Relaxed structures: P4/mbm V3B2(110) on Ia-3 In2O3(110)

3 cells of V3B2(110) on 1 of In2O3(110), with [001] along [1-1-1]; the film is strained by +2.9% and −2.4% in the plane and −0.1% along its normal. The learned potential PET-MAD placed the film on the substrate, for up to three pairs of terminations. DFT then relaxed up to 6 Å on each side of the interface, with the rest of the substrate held and the rest of the film rigid, and the same atoms of each slab alone.

The interface (36 B, 48 In, 72 O and 54 V atoms), relaxed in r2SCAN+rVV10:
210
Lattice="8.7904 0 0 -2.9301 8.2877 0 0 0 46.08" pbc="T T F"
O 0.902 1.306 6.587
O 0.32 7.02 6.579
O 5.418 1.057 6.687
In 4.798 3.086 6.803
O 6.845 3.385 6.833
O 3.664 4.838 6.757
In 7.545 1.299 6.887
In 1.691 5.518 6.853
O 5 7.516 6.877
In -1.684 7.495 7.025
In 4.213 0.156 8.204
O 0.865 4.147 8.168
O 3.604 2.319 8.324
In 4.423 6.233 8.444
In 1.469 2.082 8.502
O 6.551 5.867 8.455
O 2.29 6.598 8.599
In -1.246 4.022 8.751
O 2.134 0.012 8.854
O -0.659 1.901 8.885
O 5.002 0.757 10.143
In 1.678 5.042 10.088
O 5.015 7.529 10.148
O 3.889 4.952 10.163
In -1.663 6.976 10.313
In 4.196 2.835 10.351
O 6.278 3.258 10.415
O 1.969 2.919 10.478
O -0.416 5.165 10.464
In 7.112 1.171 10.575
O 1.973 6.181 11.841
O -0.69 8.175 11.778
In 4.199 6.355 11.86
O -0.429 2.224 12.037
In 4.395 0 12.101
In -1.465 4.144 12.101
O 6.29 6.064 12.165
In 1.661 1.933 12.341
O 6.55 0.113 12.424
O 3.887 2.107 12.36
O 6.29 3.129 13.732
O 3.887 5.387 13.735
In -1.269 7.113 13.655
O -0.429 5.049 13.795
In 7.522 1.314 13.895
In 1.661 5.458 13.895
O 1.973 3.35 13.995
O 0.853 0.757 14.059
In 4.199 3.247 14.136
O 0.853 7.533 14.055
In 7.129 4.283 15.449
O -2.24 6.439 15.43
O 3.783 8.286 15.366
O 3.62 1.735 15.626
In 1.465 2.072 15.69
In 4.395 6.216 15.69
O -0.69 2.408 15.753
O 2.24 5.992 15.949
In 1.661 8.149 15.93
O 5.007 4.146 16.013
In 7.522 0.897 17.243
O 2.077 3.387 17.32
O -0.853 4.899 17.324
O 0.957 0.794 17.384
In 4.199 2.83 17.484
In -1.662 6.974 17.484
O 5.431 1.015 17.647
O 4.903 7.044 17.644
O 0.429 7.383 17.584
In 1.269 5.319 17.724
O 7.833 2.037 19.019
In 1.269 2.211 19.038
O 5.17 4.031 18.955
O 2.501 6.368 19.214
In 4.395 0 19.278
O 3.36 1.92 19.342
In -1.465 4.144 19.278
In 4.592 6.077 19.519
O -1.973 6.25 19.538
O 0.69 4.257 19.602
In 4.592 2.969 20.832
O 0.957 1.243 20.913
O 0.429 7.272 20.909
O 5.431 0.905 20.973
In 7.522 1.314 21.072
In 1.661 5.458 21.072
O 6.713 3.389 21.232
O 3.783 4.901 21.236
O 4.903 7.494 21.172
In -1.661 7.391 21.313
O 3.6 2.28 22.53
In 4.191 0.137 22.563
O 0.904 4.103 22.655
O 6.551 5.888 22.825
In 4.413 6.238 22.842
In 1.468 2.041 22.95
O 2.242 6.573 22.931
O 2.083 0.009 23.11
O 8.085 1.774 23.234
In -1.275 3.956 23.155
In 4.364 2.844 24.427
O 3.974 4.862 24.405
In 1.624 5.179 24.428
O 4.908 0.734 24.505
In -1.652 7.063 24.655
O 4.922 7.394 24.7
O -0.549 5.145 24.814
In 6.964 0.992 25.003
O 6.415 3.086 24.962
O 2.434 2.305 25.066
In 3.2 0.378 25.959
In 4.54 5.806 26.286
In 7.184 4.49 26.566
In 1.921 3.912 26.854
O 6.386 0.569 27.135
O -2.611 7.491 27.218
O 1.84 6.478 27.448
O 1.724 1.503 27.534
O 7.759 2.724 27.785
O 4.806 2.808 27.851
V -1.147 8.022 28.347
V 4.756 8.047 28.311
V 1.895 8.138 28.31
V 3.322 1.908 28.654
V 6.256 1.898 28.721
V 0.444 6.046 28.721
V 6.233 6.012 28.667
V 0.406 1.945 28.771
V 3.24 6.039 28.754
V -1.074 3.983 29.385
V 4.77 3.981 29.362
V 1.846 3.966 29.551
B 0.386 8.113 29.898
B 3.31 8.104 29.941
B -2.556 8.133 29.954
B 6.24 3.053 30.736
B 6.241 4.907 30.745
V 1.852 1.299 30.835
V 4.775 1.294 30.815
V 7.707 1.302 30.83
B 0.363 3.045 30.796
B 3.345 3.034 30.762
B 0.359 4.901 30.789
B 3.333 4.896 30.798
V -1.073 6.633 30.794
V 1.844 6.626 30.815
V 4.777 6.625 30.803
B -2.542 8.105 31.709
B 0.382 8.11 31.698
B 3.315 8.114 31.707
V -1.088 3.974 32.223
V 1.85 3.973 32.234
V 4.788 3.967 32.223
V 0.383 1.892 32.809
V 3.319 1.897 32.806
V 6.245 1.902 32.805
V 0.381 6.039 32.807
V 3.324 6.04 32.805
V 6.249 6.033 32.798
V -1.078 8.109 33.39
V 1.853 8.109 33.388
V 4.781 8.109 33.392
B 0.387 3.967 33.938
B 3.317 3.967 33.938
B 6.247 3.967 33.938
B 0.387 0.742 34.813
B 3.317 0.742 34.813
B 6.247 0.742 34.813
V 1.853 2.481 34.82
V 4.783 2.481 34.82
V 7.713 2.481 34.82
V -1.079 5.453 34.819
V 1.852 5.453 34.819
V 4.782 5.453 34.819
B 0.386 7.19 34.812
B 3.316 7.19 34.812
B 6.247 7.19 34.812
B 0.388 3.967 35.723
B 3.318 3.967 35.723
B 6.248 3.967 35.723
V -1.078 8.11 36.232
V 1.852 8.11 36.232
V 4.782 8.11 36.232
V 0.387 1.881 36.826
V 3.317 1.881 36.826
V 6.247 1.881 36.826
V 0.387 6.052 36.829
V 3.317 6.052 36.829
V 6.247 6.052 36.829
V -1.077 3.966 37.469
V 1.853 3.966 37.469
V 4.784 3.966 37.469
B -2.544 8.111 37.871
B 0.387 8.111 37.871
B 3.317 8.111 37.871
B 0.388 3.047 38.738
B 3.318 3.047 38.738
B 6.248 3.047 38.738
B 0.388 4.885 38.738
B 3.318 4.885 38.738
B 6.248 4.885 38.738
V 1.852 1.27 38.874
V 4.782 1.27 38.874
V 7.712 1.27 38.874
V -1.077 6.667 38.873
V 1.853 6.667 38.873
V 4.784 6.667 38.873
B -2.541 8.111 39.553
B 0.389 8.111 39.553
B 3.319 8.111 39.553

The strained slab of P4/mbm V3B2(110) alone (36 B and 54 V atoms), relaxed in r2SCAN+rVV10:
90
Lattice="8.7904 0 0 -2.9301 8.2877 0 0 0 25.6" pbc="T T F"
V -0.983 8.099 7.193
V 1.947 8.098 7.193
V 4.877 8.1 7.193
V 0.481 1.805 7.582
V 3.411 1.805 7.581
V 6.341 1.805 7.582
V 0.483 6.101 7.582
V 3.413 6.101 7.582
V 6.343 6.101 7.582
V -0.983 3.954 8.248
V 1.947 3.954 8.248
V 4.877 3.954 8.248
B -2.448 8.098 8.778
B 0.482 8.098 8.778
B 3.412 8.098 8.778
V 1.945 1.297 9.645
V 4.875 1.297 9.645
V 7.805 1.297 9.645
B 0.482 3.03 9.599
B 3.413 3.03 9.599
B 6.343 3.03 9.599
B 0.481 4.878 9.599
B 3.412 4.878 9.599
B 6.342 4.878 9.599
V -0.981 6.611 9.645
V 1.949 6.611 9.645
V 4.879 6.611 9.645
B -2.448 8.098 10.552
B 0.482 8.098 10.552
B 3.412 8.098 10.552
V -0.983 3.954 11.062
V 1.947 3.954 11.062
V 4.877 3.954 11.062
V 0.481 1.887 11.64
V 3.411 1.887 11.64
V 6.341 1.887 11.64
V 0.483 6.02 11.64
V 3.413 6.02 11.64
V 6.343 6.02 11.64
V -0.983 8.098 12.229
V 1.947 8.098 12.229
V 4.877 8.098 12.229
B 0.482 3.954 12.775
B 3.412 3.954 12.775
B 6.342 3.954 12.775
B 0.482 0.729 13.65
B 3.412 0.729 13.65
B 6.342 0.729 13.65
B -2.449 7.177 13.649
B 0.481 7.177 13.649
B 3.411 7.177 13.649
V 1.948 2.468 13.657
V 4.878 2.468 13.657
V 7.808 2.468 13.657
V -0.983 5.44 13.656
V 1.947 5.44 13.656
V 4.877 5.44 13.656
B 0.483 3.954 14.56
B 3.413 3.954 14.56
B 6.343 3.954 14.56
V -0.983 8.097 15.069
V 1.947 8.097 15.069
V 4.877 8.097 15.069
V 0.482 1.868 15.663
V 3.412 1.868 15.663
V 6.342 1.868 15.663
V 0.482 6.039 15.666
V 3.412 6.039 15.666
V 6.342 6.039 15.666
V -0.982 3.953 16.306
V 1.949 3.953 16.306
V 4.879 3.953 16.306
B -2.448 8.098 16.708
B 0.482 8.098 16.708
B 3.412 8.098 16.708
B 0.483 3.034 17.575
B 3.413 3.034 17.575
B 6.343 3.034 17.575
B 0.483 4.872 17.575
B 3.413 4.872 17.575
B 6.343 4.872 17.575
V 1.947 1.257 17.711
V 4.877 1.257 17.711
V 7.807 1.257 17.711
V -0.982 6.654 17.71
V 1.949 6.654 17.71
V 4.879 6.654 17.71
B -2.446 8.098 18.39
B 0.484 8.098 18.39
B 3.414 8.098 18.39

The interface (36 B, 48 In, 72 O and 54 V atoms), relaxed in r2SCAN+rVV10:
210
Lattice="8.7904 0 0 -2.9301 8.2877 0 0 0 46.08" pbc="T T F"
O 5.238 4.043 6.511
O 7.971 2.082 6.569
O 3.271 1.745 6.741
O 2.665 6.654 6.74
In 1.256 2.319 6.809
In -1.455 4.167 6.931
In 1.458 8.286 6.923
O 0.714 4.318 7.023
O -2.014 6.248 7.043
In 4.649 6.015 7.1
In 4.574 2.972 8.252
O 0.418 7.234 8.437
O 5.415 0.959 8.496
O 0.979 1.196 8.533
In 1.666 5.467 8.513
In 7.533 1.316 8.586
O 3.728 4.884 8.742
O 4.901 7.501 8.736
O 6.699 3.355 8.818
In -1.678 7.342 8.833
O 0.862 4.142 10.032
O 3.621 2.295 10.092
In 4.191 0.141 10.169
O 6.532 5.861 10.336
In 1.471 2.06 10.43
In 4.378 6.213 10.396
O 2.234 6.554 10.431
In -1.255 3.996 10.645
O 8.112 1.843 10.664
O -0.832 8.263 10.717
In 1.661 5.041 11.937
O 5.007 0.755 12.018
O 5.007 7.531 12.014
O 3.887 4.938 12.078
In 4.199 2.83 12.178
In -1.662 6.974 12.178
O 1.973 2.9 12.338
O 6.29 3.239 12.278
O -0.429 5.159 12.341
In 7.129 1.175 12.418
O -0.69 8.175 13.649
O 1.973 6.181 13.713
In 4.199 6.355 13.732
O -0.429 2.224 13.909
In 4.395 0 13.972
In -1.465 4.144 13.972
O 6.29 6.064 14.036
In 1.661 1.933 14.213
O 3.887 2.107 14.232
O 6.55 0.113 14.296
In -1.269 7.113 15.526
O 6.29 3.129 15.603
O 3.887 5.387 15.607
O -0.429 5.049 15.667
In 7.522 1.314 15.767
In 1.661 5.458 15.767
O 0.853 0.757 15.93
O 1.973 3.35 15.866
O 0.853 7.533 15.926
In 4.199 3.247 16.007
O 3.783 8.286 17.238
In 7.129 4.283 17.32
O -2.24 6.439 17.301
O 3.62 1.735 17.497
In 1.465 2.072 17.561
O -0.69 2.408 17.625
In 4.395 6.216 17.561
O 2.24 5.992 17.82
In 1.661 8.149 17.802
O 5.007 4.146 17.884
In 7.522 0.897 19.115
O 2.077 3.387 19.192
O -0.853 4.899 19.195
O 0.957 0.794 19.255
In 4.199 2.83 19.355
In -1.662 6.974 19.355
O 5.431 1.015 19.519
O 4.903 7.044 19.515
O 0.429 7.383 19.455
In 1.269 5.319 19.596
O 5.17 4.031 20.826
O 7.833 2.037 20.89
In 1.269 2.211 20.909
In 4.395 0 21.149
In -1.465 4.144 21.149
O 2.501 6.368 21.086
O 3.36 1.92 21.213
In 4.592 6.077 21.39
O -1.973 6.25 21.409
O 0.69 4.257 21.473
In 4.583 2.983 22.656
O 0.389 7.265 22.747
O 0.948 1.303 22.842
O 5.42 0.948 22.854
In 7.534 1.326 22.928
In 1.639 5.435 22.921
O 6.761 3.38 23.062
O 4.886 7.508 23.054
O 3.772 4.897 23.185
In -1.694 7.423 23.185
In 4.091 0.183 24.384
O 3.564 2.28 24.488
O 0.769 4.186 24.622
In 4.347 6.304 24.741
O 2.243 6.685 24.663
O 6.471 5.986 24.805
In 1.464 2.084 24.866
In -1.377 3.958 24.981
O 2.065 0.007 25.064
O 8.118 1.714 25.111
In 5.029 2.988 25.936
In 1.164 5.662 26.205
In -1.537 6.895 26.653
O 4.121 7.018 26.754
In 8.023 0.831 27.004
O 4.594 1.137 27.157
O 1.741 1.879 27.341
O 3.628 3.923 27.254
O -0.363 3.963 27.841
O 6.087 3.237 27.951
V 1.391 7.885 28.333
V 3.305 2.232 28.388
V 2.529 4.985 28.424
V 3.861 7.039 28.585
V -0.026 5.677 28.713
V 1.799 0.302 28.761
V 5.766 1.585 28.841
V 0.854 2.942 28.764
V 4.833 4.304 28.873
V 7.247 3.662 29.421
V 6.284 6.425 29.487
V 8.174 0.894 29.59
B 1.906 6.434 29.934
B 3.827 0.877 29.987
B 2.845 3.624 30.016
B -0.177 2.597 30.838
B 5.906 4.735 30.837
B -1.141 5.354 30.803
V -0.003 7.3 30.829
B 4.898 7.465 30.828
B -2.134 8.089 30.841
V 5.711 0 30.867
V 1.945 1.766 30.859
B 6.853 1.99 30.858
V 4.739 2.758 30.882
V 0.982 4.544 30.859
V 3.767 5.522 30.882
B 1.876 6.422 31.735
B 3.83 0.877 31.76
B 2.857 3.648 31.774
V 8.223 0.886 32.295
V 7.257 3.661 32.282
V 6.277 6.412 32.284
V -0.074 5.731 32.847
V 1.875 0.191 32.853
V 5.786 1.575 32.865
V 0.899 2.968 32.859
V 4.811 4.343 32.868
V 3.832 7.101 32.854
V 3.336 2.266 33.445
V 2.365 5.034 33.441
V 1.385 7.79 33.444
B 7.737 2.269 33.992
B 6.76 5.031 33.992
B 5.783 7.794 33.992
V 6.824 0.393 34.874
B 2.962 0.58 34.866
B 4.696 1.194 34.867
V 0.836 1.382 34.873
V 5.847 3.155 34.874
B 1.986 3.343 34.866
B 3.719 3.956 34.867
V -0.141 4.145 34.873
V 4.87 5.918 34.874
B 1.009 6.105 34.866
B 2.742 6.719 34.867
V -1.118 6.907 34.873
B 7.737 2.269 35.778
B 6.76 5.032 35.778
B 5.783 7.795 35.778
V 3.34 2.268 36.286
V 2.364 5.031 36.286
V 1.387 7.794 36.286
V 1.889 0.201 36.883
V 5.77 1.573 36.88
V 0.912 2.964 36.883
V 4.793 4.336 36.88
V -0.065 5.726 36.883
V 3.817 7.098 36.88
V 8.223 0.888 37.523
V 7.247 3.651 37.523
V 6.27 6.414 37.523
B 3.83 0.887 37.925
B 2.854 3.65 37.925
B 1.877 6.412 37.925
B 6.869 1.963 38.792
B -0.189 2.576 38.792
B 5.893 4.726 38.792
B -1.165 5.338 38.792
B 4.916 7.488 38.792
B -2.142 8.101 38.792
V 1.98 1.789 38.927
V 4.706 2.751 38.928
V 1.003 4.551 38.927
V 3.729 5.513 38.928
V 0.026 7.314 38.927
V 2.752 8.276 38.928
B 3.829 0.89 39.608
B 2.852 3.652 39.608
B 1.876 6.415 39.608

The interface (36 B, 48 In, 72 O and 54 V atoms), relaxed in r2SCAN+rVV10:
210
Lattice="8.7904 0 0 -2.9301 8.2877 0 0 0 48" pbc="T T F"
O 7.971 2.082 7.416
O 5.238 4.043 7.358
O 3.271 1.745 7.588
O 2.665 6.654 7.587
In 1.256 2.319 7.656
In -1.455 4.167 7.778
In 1.458 8.286 7.771
O 0.714 4.318 7.87
In 4.649 6.015 7.947
O -2.014 6.248 7.89
In 4.574 2.972 9.099
O 5.415 0.959 9.343
O 0.418 7.234 9.284
O 0.979 1.196 9.38
In 7.533 1.316 9.434
In 1.666 5.467 9.36
O 3.728 4.884 9.589
O 4.901 7.501 9.583
O 6.699 3.355 9.665
In -1.678 7.342 9.68
O 3.621 2.295 10.939
O 0.862 4.142 10.879
In 4.191 0.141 11.016
O 6.532 5.861 11.183
In 4.378 6.213 11.243
In 1.471 2.06 11.277
O 2.234 6.554 11.279
O 8.112 1.843 11.511
In -1.255 3.996 11.492
O -0.832 8.263 11.564
In 1.661 5.041 12.784
O 5.007 0.755 12.865
O 3.887 4.938 12.925
O 5.007 7.531 12.861
In 4.199 2.83 13.025
In -1.662 6.974 13.025
O 6.29 3.239 13.125
O 1.973 2.9 13.185
O -0.429 5.159 13.188
In 7.129 1.175 13.266
O -0.69 8.175 14.496
O 1.973 6.181 14.56
In 4.199 6.355 14.579
In 4.395 0 14.819
O -0.429 2.224 14.756
In -1.465 4.144 14.819
O 6.29 6.064 14.883
O 6.55 0.113 15.143
In 1.661 1.933 15.06
O 3.887 2.107 15.079
In -1.269 7.113 16.373
O 6.29 3.129 16.45
O -0.429 5.049 16.514
O 3.887 5.387 16.454
In 7.522 1.314 16.614
In 1.661 5.458 16.614
O 1.973 3.35 16.713
O 0.853 0.757 16.777
O 0.853 7.533 16.773
In 4.199 3.247 16.854
O -2.24 6.439 18.148
O 3.783 8.286 18.085
In 7.129 4.283 18.167
O 3.62 1.735 18.344
In 1.465 2.072 18.408
In 4.395 6.216 18.408
O -0.69 2.408 18.472
In 1.661 8.149 18.649
O 5.007 4.146 18.731
O 2.24 5.992 18.668
In 7.522 0.897 19.962
O 2.077 3.387 20.039
O -0.853 4.899 20.043
O 0.957 0.794 20.103
In 4.199 2.83 20.202
In -1.662 6.974 20.202
O 0.429 7.383 20.302
O 5.431 1.015 20.366
In 1.269 5.319 20.443
O 4.903 7.044 20.362
O 7.833 2.037 21.737
O 5.17 4.031 21.673
In 1.269 2.211 21.756
O 2.501 6.368 21.933
In 4.395 0 21.997
In -1.465 4.144 21.997
O 3.36 1.92 22.06
In 4.592 6.077 22.237
O 0.69 4.257 22.32
O -1.973 6.25 22.256
In 4.572 2.97 23.568
O 0.403 7.3 23.629
O 5.44 0.949 23.651
O 0.935 1.331 23.652
In 1.677 5.448 23.737
In 7.536 1.314 23.81
O 6.709 3.363 23.918
O 4.933 7.499 23.935
O 3.835 4.885 24
In -1.674 7.437 24.026
In 4.199 0.202 25.222
O 0.669 4.381 25.341
O 3.578 2.3 25.423
O 2.413 6.63 25.366
In 1.435 2.279 25.557
O 6.604 5.963 25.62
In 4.469 6.197 25.659
In 7.358 3.948 25.788
O 2.019 0.193 25.864
O 8.146 1.818 25.969
In 1.291 5.846 26.95
O 5.965 2.869 27.073
O 5.023 0.226 27.186
In -1.704 7.385 27.415
O 4.849 7.367 27.541
O 1.71 3.231 27.594
In 4.028 1.93 27.712
In 7.006 1.044 27.754
O 4.55 4.881 27.754
O -1.102 4.566 27.906
V 6.029 3.997 28.666
V 3.058 4.156 28.674
V 0.389 3.787 28.769
V 4.697 6.154 29.263
V -1.114 5.876 29.428
V 1.763 5.998 29.5
B 3.185 1.973 29.923
B 6.169 1.974 29.911
B 0.274 1.96 29.968
V 1.744 0.442 30.67
V 4.669 0.437 30.741
V 7.618 0.464 30.722
V 4.682 3.404 30.747
B 3.262 5.142 30.746
B 6.125 5.139 30.704
B 6.155 6.945 30.714
B 3.245 6.955 30.746
V -1.185 3.385 30.835
V 1.762 3.382 30.833
B 0.303 5.088 30.783
B 0.267 6.926 30.768
B 3.222 1.891 31.648
B 6.137 1.888 31.643
B 0.295 1.887 31.684
V -1.186 6.024 32.182
V 1.766 6.036 32.205
V 4.692 6.051 32.174
V -2.633 8.107 32.726
V 0.292 8.11 32.726
V 3.22 8.116 32.729
V 0.29 3.962 32.787
V 3.23 3.969 32.772
V 6.143 3.963 32.759
V 1.762 1.876 33.348
V 4.687 1.879 33.331
V 7.61 1.874 33.338
B 0.288 6.044 33.882
B 3.231 6.044 33.88
B 6.148 6.042 33.879
B 0.291 0.968 34.771
B 3.221 0.968 34.771
B 6.151 0.968 34.771
B 0.292 2.795 34.77
B 3.222 2.795 34.77
B 6.152 2.795 34.77
V -1.173 4.537 34.771
V 1.757 4.537 34.771
V 4.687 4.537 34.771
V -1.174 7.513 34.771
V 1.756 7.513 34.771
V 4.686 7.513 34.771
B 0.291 6.039 35.66
B 3.222 6.039 35.66
B 6.152 6.039 35.66
V 1.756 1.874 36.182
V 4.686 1.874 36.182
V 7.616 1.874 36.182
V 0.291 3.966 36.74
V 3.222 3.966 36.74
V 6.152 3.966 36.74
V -2.639 8.106 36.826
V 0.291 8.106 36.826
V 3.221 8.106 36.826
V -1.174 6.037 37.349
V 1.756 6.037 37.349
V 4.686 6.037 37.349
B 0.291 1.873 37.849
B 3.221 1.873 37.849
B 6.151 1.873 37.849
V -1.174 3.385 38.735
V 1.756 3.385 38.735
V 4.686 3.385 38.735
V 1.757 0.488 38.848
V 4.687 0.488 38.848
V 7.617 0.488 38.848
B 0.29 5.099 38.752
B 3.22 5.099 38.752
B 6.151 5.099 38.752
B 0.291 6.935 38.833
B 3.221 6.935 38.833
B 6.151 6.935 38.833
B 0.291 1.96 39.565
B 3.221 1.96 39.565
B 6.151 1.96 39.565
V -1.176 5.862 40.107
V 1.754 5.862 40.107
V 4.685 5.862 40.107
V 0.29 3.898 40.684
V 3.22 3.898 40.684
V 6.15 3.898 40.684

The strained slab of P4/mbm V3B2(110) alone (36 B and 54 V atoms), relaxed in r2SCAN+rVV10:
90
Lattice="8.7904 0 0 -2.9301 8.2877 0 0 0 25.6" pbc="T T F"
V 0.29 4.11 6.824
V 3.221 4.109 6.824
V 6.15 4.109 6.823
V -1.173 5.898 7.404
V 1.757 5.897 7.404
V 4.688 5.898 7.404
B 0.294 1.997 8.02
B 3.224 1.997 8.02
B 6.154 1.997 8.02
V 1.758 0.517 8.738
V 4.688 0.517 8.738
V 7.619 0.517 8.738
B 0.291 6.974 8.733
B 3.221 6.974 8.733
B 6.151 6.974 8.733
V -1.172 3.408 8.809
V 1.758 3.408 8.809
V 4.688 3.408 8.809
B 0.293 5.143 8.801
B 3.223 5.143 8.801
B 6.153 5.143 8.801
B 0.292 1.926 9.733
B 3.222 1.926 9.733
B 6.153 1.926 9.733
V -1.173 6.065 10.209
V 1.757 6.065 10.209
V 4.687 6.065 10.209
V 0.291 3.994 10.807
V 3.221 3.994 10.807
V 6.152 3.994 10.807
V -2.637 8.138 10.751
V 0.293 8.138 10.751
V 3.223 8.138 10.751
V 1.758 1.906 11.379
V 4.689 1.906 11.379
V 7.619 1.906 11.379
B 0.293 6.073 11.909
B 3.223 6.073 11.909
B 6.153 6.074 11.909
B 0.292 0.997 12.803
B 3.222 0.997 12.803
B 6.152 0.997 12.803
B 0.292 2.823 12.801
B 3.223 2.823 12.801
B 6.153 2.823 12.801
V -1.172 4.566 12.802
V 1.758 4.566 12.802
V 4.688 4.566 12.802
V -1.173 7.542 12.803
V 1.757 7.542 12.803
V 4.687 7.542 12.803
B 0.292 6.067 13.691
B 3.222 6.067 13.691
B 6.153 6.067 13.691
V 1.757 1.903 14.213
V 4.687 1.903 14.213
V 7.617 1.903 14.213
V 0.292 3.994 14.771
V 3.222 3.994 14.771
V 6.152 3.994 14.771
V -2.638 8.134 14.857
V 0.292 8.134 14.857
V 3.222 8.134 14.857
V -1.173 6.065 15.381
V 1.757 6.065 15.381
V 4.687 6.065 15.381
B 0.292 1.902 15.881
B 3.222 1.902 15.881
B 6.152 1.902 15.881
V -1.174 3.413 16.766
V 1.757 3.413 16.766
V 4.687 3.413 16.766
B 0.291 5.128 16.783
B 3.221 5.128 16.783
B 6.151 5.128 16.783
V 1.758 0.516 16.88
V 4.688 0.516 16.88
V 7.618 0.516 16.88
B 0.291 6.963 16.864
B 3.221 6.963 16.864
B 6.152 6.963 16.864
B 0.292 1.988 17.596
B 3.222 1.988 17.596
B 6.152 1.988 17.596
V -1.175 5.89 18.138
V 1.755 5.89 18.138
V 4.685 5.89 18.138
V 0.29 3.926 18.715
V 3.221 3.926 18.715
V 6.151 3.926 18.715
